Relaxed structures from a DFT study of interstitial F in amorphous In-Zn oxide (In:Zn = 1:1)

They can include metastable forms and reference structures, such as a clean host or a free molecule. Learned potentials proposed many of the starting structures, and made any amorphous part.

A periodic cell (FIn36O90Zn36, charge -1), relaxed in r2SCAN:
163
Lattice="12.6765 0 0 0 12.6765 0 0 0 12.6765" pbc="T T T"
O 0.001 1.551 0.058
O 11.879 4.952 0.126
O 11.525 9.239 0.168
Zn 12.516 10.975 0.245
Zn 1.834 1.831 0.514
O 8.648 5.123 0.538
Zn 7.009 10.212 0.752
In 1.118 5.333 0.918
O 5.592 6.716 0.94
O 0.867 7.505 0.925
In 4.422 4.961 1.086
Zn 10.393 5.034 1.425
Zn 7.559 6.535 1.385
O 3.805 9.511 1.394
O 9.026 0.292 1.73
Zn 11.688 1.208 1.717
Zn 2.034 8.78 1.664
O 10.866 3.001 1.767
Zn 11.87 8.12 1.781
O 8.86 9.671 1.753
F 1.448 10.681 1.817
In 4.026 11.849 1.848
O 11.92 11.992 1.843
O 2.418 0.574 1.945
O 5.109 1.067 1.851
O 7.506 2.57 1.886
O 1.76 3.323 1.856
O 6.138 11.183 2.116
Zn 7.02 0.474 2.186
O 10.516 6.815 2.245
Zn 4.713 7.823 2.263
In 10.11 11.224 2.526
Zn 9.316 2.223 2.59
Zn 3.372 2.309 2.701
O 3.508 6.263 2.713
O 4.787 3.783 2.793
O 0.43 5.567 2.835
Zn 0.984 12.416 2.925
O 7.634 6.985 3.225
In 0.16 3.494 3.35
In 9.302 8.284 3.349
O 11.231 9.382 3.254
Zn 6.726 3.443 3.383
O 12.513 1.428 3.61
O 1.742 8.559 3.622
Zn 11.402 6.165 3.935
O 5.047 8.773 3.897
Zn 3.258 9.676 4.039
In 6.424 10.452 4.047
O 11.043 4.281 4.139
In 1.886 6.427 4.14
O 3.872 11.552 4.062
O 6.807 0.007 4.228
Zn 4.604 5.216 4.169
O 8.516 2.637 4.341
Zn 0.17 9.605 4.322
O 10.114 12.143 4.417
O 3.383 1.846 4.571
O 8.333 9.748 4.632
O 0.757 11.475 4.636
O 6.396 4.697 4.824
In 4.96 0.659 4.903
O 1.341 4.221 5.026
In 7.926 6.147 5.127
O 9.862 7.046 5.05
In 11.892 0.355 5.324
O 0.079 6.768 5.252
O 3.711 6.331 5.504
In 8.142 1.01 5.569
In 10.028 3.537 5.7
In 4.798 8.198 5.975
In 9.591 10.848 5.958
In 2.421 11.614 6.031
In 2.191 2.705 6.087
O 3.003 9.471 6.052
O 5.995 10.061 6.072
O 12.564 9.176 6.224
O 1.139 0.889 6.271
O 10.218 1.556 6.29
Zn 11.179 7.791 6.282
O 6.316 1.961 6.351
Zn 0.293 5.228 6.434
O 6.791 7.386 6.379
O 8.594 4.747 6.636
Zn 6.697 3.921 6.697
Zn 1.584 8.291 6.785
Zn 7.722 9.04 6.768
O 4.383 12.553 6.814
O 3.878 3.471 6.992
O 8.127 12.1 6.962
O 11.103 11.903 7.053
O 11.414 4.311 7.151
O 9.639 9.145 7.169
O 1.679 6.202 7.48
In 3.707 5.489 7.608
Zn 12.249 10.459 7.556
In 6.082 11.356 7.647
O 1.33 11.386 7.835
In 4.804 1.822 7.895
O 4.507 7.532 8.003
O 1.283 2.967 8.122
O 5.875 5.028 8.083
Zn 9.917 5.494 8.063
O 11.428 6.986 8.105
In 9.847 0.585 8.227
In 1.018 0.747 8.382
In 6.565 7.069 8.522
O 6.778 9.471 8.615
O 8.461 2.085 8.668
O 1.695 8.632 8.755
In 12.087 3.41 8.929
O 8.628 6.767 8.935
Zn 0.571 7.009 8.881
O 3.066 1.287 8.987
In 10.177 8.288 9.148
O 11.712 1.292 9.169
Zn 3.604 8.653 9.255
O 11.808 9.944 9.401
O 6.061 12.212 9.518
Zn 7.167 1.173 9.849
O 5.529 2.353 9.754
O 10.561 4.583 9.803
O 3.532 4.892 9.758
In 1.248 10.408 9.806
O 3.452 10.574 9.942
O 9.015 12.342 9.944
Zn 9.252 3.14 10.023
In 2.412 3.153 10.103
In 5.698 4.403 10.2
Zn 10.475 11.047 10.263
O 9.162 9.563 10.379
In 7.275 10.597 10.395
O 1.223 12.511 10.358
O 6.298 6.449 10.522
In 3.395 12.637 10.533
O 0.456 3.483 10.742
O 7.797 4.23 10.704
O 0.721 6.7 10.777
Zn 2.725 6.32 10.977
Zn 12.282 0.688 11.059
Zn 11.656 5.752 11.051
In 8.475 6.196 11.097
O 10.363 7.216 11.12
O 3.768 7.932 11.111
O 3.16 1.903 11.724
O 9.762 2.337 11.807
O 5.92 9.647 11.85
O 11.117 12.001 11.811
O 7.155 1.294 11.898
Zn 5.758 7.692 11.875
Zn 0.337 8.278 11.853
O 1.361 9.979 11.88
In 3.764 9.898 11.971
In 9.151 0.279 12.175
O 8.234 11.077 12.241
Zn 11.569 3.097 12.301
O 5.572 3.744 12.393
In 9.518 9.008 12.406
O 4.21 12.042 12.359
In 5.14 1.624 12.496
O 2.809 5.135 12.492
O 7.899 7.718 12.512
In 7.802 3.287 12.621

A periodic cell (FIn36O90Zn36, charge -1), relaxed in HSE06:
163
Lattice="12.6765 0 0 0 12.6765 0 0 0 12.6765" pbc="T T T"
O 0 1.555 0.056
O 11.886 4.95 0.128
O 11.504 9.227 0.156
Zn 12.497 10.968 0.227
Zn 1.829 1.843 0.522
O 8.644 5.118 0.536
Zn 7.012 10.232 0.742
In 1.109 5.335 0.939
O 5.597 6.714 0.947
O 0.86 7.504 0.933
In 4.432 4.972 1.086
Zn 10.389 5.04 1.42
Zn 7.565 6.538 1.385
O 3.808 9.488 1.377
O 9.034 0.281 1.722
Zn 11.705 1.203 1.723
Zn 2.025 8.79 1.667
O 8.884 9.672 1.741
O 5.132 1.058 1.803
O 10.865 2.995 1.782
Zn 11.854 8.115 1.771
F 1.488 10.702 1.816
In 4.04 11.867 1.84
O 11.935 11.981 1.837
O 7.512 2.58 1.877
O 1.741 3.326 1.866
O 2.44 0.595 1.955
O 6.141 11.172 2.128
Zn 7.026 0.472 2.186
O 10.521 6.805 2.264
Zn 4.701 7.831 2.263
In 10.131 11.217 2.511
Zn 9.307 2.213 2.592
Zn 3.363 2.324 2.719
O 3.517 6.264 2.732
O 4.787 3.79 2.774
O 0.445 5.561 2.853
Zn 1.002 12.416 2.926
O 7.665 6.988 3.228
O 11.238 9.373 3.247
Zn 6.721 3.446 3.377
In 0.163 3.492 3.368
In 9.313 8.293 3.351
O 12.52 1.427 3.619
O 1.754 8.564 3.625
O 5.054 8.775 3.908
Zn 11.403 6.157 3.954
Zn 3.271 9.687 4.045
O 3.879 11.562 4.039
In 1.89 6.442 4.137
In 6.428 10.452 4.051
O 6.791 0.021 4.241
O 11.06 4.269 4.166
Zn 4.609 5.229 4.167
O 8.506 2.634 4.349
Zn 0.172 9.611 4.322
O 10.175 12.098 4.4
O 3.418 1.869 4.59
O 8.333 9.759 4.624
O 0.781 11.476 4.642
O 6.403 4.716 4.814
In 4.94 0.627 4.915
O 1.342 4.193 5.035
In 7.932 6.16 5.126
O 9.862 7.061 5.052
In 11.901 0.343 5.317
O 0.1 6.767 5.258
O 3.702 6.339 5.514
In 8.097 1.046 5.596
In 10.031 3.527 5.708
In 9.579 10.871 5.947
In 4.801 8.199 5.976
In 2.194 2.692 6.091
O 3.01 9.482 6.055
O 5.993 10.067 6.069
In 2.406 11.599 6.059
O 12.565 9.184 6.223
O 1.15 0.876 6.276
O 10.199 1.546 6.268
Zn 11.181 7.802 6.285
O 6.293 1.972 6.372
Zn 0.305 5.218 6.429
O 6.792 7.387 6.378
O 8.602 4.751 6.614
Zn 6.69 3.938 6.687
Zn 1.583 8.299 6.781
Zn 7.726 9.039 6.766
O 4.375 12.544 6.821
O 8.118 12.109 6.935
O 3.851 3.466 7.028
O 11.095 11.914 7.043
O 11.421 4.299 7.157
O 9.64 9.177 7.166
O 1.681 6.187 7.501
In 3.7 5.49 7.614
Zn 12.224 10.461 7.559
In 6.098 11.351 7.638
O 1.312 11.389 7.846
In 4.784 1.816 7.902
O 4.507 7.536 7.996
O 1.284 2.936 8.118
O 5.861 5.037 8.079
Zn 9.925 5.49 8.065
O 11.412 6.999 8.107
In 9.859 0.597 8.217
In 1.015 0.744 8.383
In 6.558 7.066 8.514
O 6.783 9.463 8.607
O 8.485 2.087 8.669
O 1.69 8.638 8.747
In 12.103 3.406 8.928
O 8.617 6.768 8.927
Zn 0.561 7.021 8.878
O 3.066 1.265 9.014
In 10.155 8.288 9.141
O 11.716 1.301 9.153
Zn 3.594 8.652 9.256
O 11.802 9.937 9.402
O 6.115 12.189 9.494
O 5.541 2.362 9.73
Zn 7.175 1.17 9.833
O 10.58 4.566 9.796
O 3.535 4.874 9.77
In 1.236 10.4 9.804
O 9.047 12.354 9.927
Zn 9.255 3.142 10.038
O 3.429 10.583 9.959
In 2.419 3.138 10.082
In 5.705 4.401 10.188
Zn 10.472 11.043 10.267
O 9.158 9.558 10.381
In 7.271 10.581 10.386
O 1.192 12.502 10.353
O 6.297 6.446 10.508
In 3.321 12.631 10.583
O 0.481 3.464 10.723
O 7.797 4.239 10.71
O 0.712 6.699 10.77
Zn 2.717 6.306 10.989
Zn 12.262 0.702 11.053
Zn 11.648 5.75 11.053
In 8.46 6.201 11.088
O 10.34 7.203 11.104
O 3.763 7.929 11.105
O 3.169 1.902 11.728
O 9.751 2.331 11.819
O 5.924 9.641 11.84
O 11.105 12.011 11.812
O 7.151 1.31 11.886
Zn 5.755 7.682 11.874
Zn 0.338 8.272 11.86
O 1.341 9.976 11.867
In 3.773 9.887 11.966
In 9.143 0.278 12.164
O 8.225 11.088 12.217
Zn 11.552 3.094 12.34
O 5.57 3.756 12.382
In 9.509 8.998 12.397
O 4.173 12.011 12.364
In 5.148 1.651 12.48
O 2.806 5.168 12.536
O 7.902 7.712 12.504
In 7.8 3.292 12.618
